Relaxed structures from a DFT study of the aqueous equilibrium [VF3(H2O)3] + F⁻ ⇌ [VF4(H2O)2]⁻ + H2O

They can include metastable forms and fragments. Learned potentials proposed many of the starting structures.

A dissolved species (4 F, 4 H, 2 O and 1 V atoms, charge -1, triplet), relaxed in B3LYP-D4 in a continuum of water:
11
pbc="F F F"
V 0.066 0.016 0.029
F -0.517 0.042 -1.791
F -1.679 -0.532 0.578
F 1.834 0.485 -0.524
F 0.628 0.076 1.856
O -0.465 2.089 0.189
O 0.623 -2.052 -0.109
H -1.315 2.327 -0.216
H -0.52 2.407 1.106
H -0.065 -2.639 -0.464
H 1.41 -2.22 -0.653

A dissolved species (4 F, 2 H, 1 O and 1 V atoms, charge -1, triplet), relaxed in B3LYP-D4 in a continuum of water:
8
pbc="F F F"
V 0.05 0.504 -0.579
F 1.662 1.056 0.154
F -1.512 1.043 0.261
F -0.035 -0.954 -1.721
F 0.003 1.827 -1.948
O 0.18 -1.063 0.977
H -0.56 -1.692 0.971
H 0.213 -0.721 1.886

A dissolved species (4 F and 1 V atoms, charge -1, triplet), relaxed in B3LYP-D4 in a continuum of water:
5
pbc="F F F"
V 0 -0.001 0
F 0.796 0.478 1.592
F -0.513 -1.77 0.077
F 1.198 0.233 -1.384
F -1.481 1.06 -0.286

A dissolved species (4 F, 4 H, 2 O and 1 V atoms, charge -1, triplet), relaxed in B3LYP-D4 in a continuum of water:
11
pbc="F F F"
V 0.016 0.598 -0.65
F 1.278 1.912 -1.198
F -1.194 1.07 -2.038
F -0.798 1.574 0.757
F 0.812 -0.909 -1.481
O -1.441 -0.932 -0.005
O 1.417 0.045 0.967
H -1.089 -1.836 -0.035
H -1.76 -0.805 0.903
H 1.047 0.16 1.857
H 1.713 -0.878 0.923

A dissolved species with 12 outer waters (4 F, 28 H, 14 O and 1 V atoms, charge -1, triplet), relaxed in B3LYP-D4 in a continuum of water:
47
pbc="F F F"
V 0.353 0.688 -0.879
F 1.17 2.27 -1.671
F -0.825 0.482 -2.384
F -0.942 1.794 0.059
F 1.664 -0.465 -1.665
O -0.516 -0.925 0.084
O 1.689 0.873 0.747
H -0.442 -1.882 -0.169
H -0.586 -0.869 1.069
H 1.33 1.227 1.597
H 2.141 0.021 1
O 3.341 2.136 -3.253
H 3.606 3.06 -3.37
H 2.541 2.179 -2.682
O -2.945 -1.115 -2.533
H -2.173 -0.503 -2.46
H -3.354 -1.121 -1.635
O -0.234 3.874 1.586
H 0.574 4.146 1.091
H -0.611 3.176 1.002
O 0.644 1.819 3.092
H 1.269 2.058 3.792
H 0.324 2.672 2.689
O -4.115 -1.185 -0.022
H -3.707 -0.477 0.542
H -3.85 -2.017 0.398
O -1.771 -3.521 -2.862
H -2.251 -2.652 -2.768
H -2.465 -4.19 -2.96
O 2.81 -1.454 1.509
H 2.687 -2.057 0.73
H 3.768 -1.403 1.643
O -2.976 0.784 1.503
H -2.313 1.205 0.91
H -2.407 0.276 2.118
O -0.808 -0.498 2.759
H -0.647 -1.162 3.445
H -0.269 0.291 3.002
O 1.949 4.304 -0.104
H 2.788 4.037 0.301
H 1.7 3.548 -0.686
O -0.365 -3.535 -0.574
H -0.777 -4.12 0.079
H -0.905 -3.625 -1.407
O 2.332 -2.869 -0.776
H 2.132 -2.003 -1.205
H 1.442 -3.272 -0.679

A dissolved species with 12 outer waters (4 F, 28 H, 14 O and 1 V atoms, charge -1, triplet), relaxed in B3LYP-D4 in a continuum of water:
47
pbc="F F F"
V -0.243 0.713 -1.238
F 0.597 2.38 -1.653
F -1.298 0.814 -2.912
F -1.631 1.549 -0.211
F 1.07 -0.364 -2.042
O -1.259 -1.095 -0.778
O 0.936 0.522 0.515
H -0.718 -1.917 -0.907
H -1.631 -1.175 0.137
H 0.553 0.735 1.405
H 1.277 -0.415 0.612
O 1.735 -2.001 0.901
H 1.202 -2.121 1.72
H 1.274 -2.525 0.212
O 2.188 4.204 -0.583
H 1.584 3.555 -1.024
H 2.776 4.518 -1.286
O 0.226 0.893 3.123
H 1.046 1.35 3.432
H 0.315 -0.059 3.344
O -2.209 -1.382 1.769
H -2.401 -0.442 2.04
H -3.04 -1.871 1.87
O -1.263 -1.296 -4.502
H -1.287 -0.512 -3.896
H -2.16 -1.66 -4.476
O 0.099 -1.901 3.136
H -0.796 -1.842 2.719
H 0.016 -2.534 3.865
O 2.512 2.311 3.644
H 2.831 2.301 2.703
H 3.202 1.856 4.15
O -2.381 1.254 2.309
H -2.163 1.454 1.367
H -1.501 1.269 2.745
O 0.258 -3.326 -1.088
H -0.194 -4.153 -0.865
H 0.406 -3.349 -2.072
O 3.184 2.149 1.003
H 2.956 2.958 0.489
H 2.466 1.524 0.76
O 0.584 -3.17 -3.76
H 0.375 -3.973 -4.26
H -0.096 -2.504 -4.041
O -3.32 2.536 -3.128
H -3.511 2.837 -2.227
H -2.569 1.904 -3.022
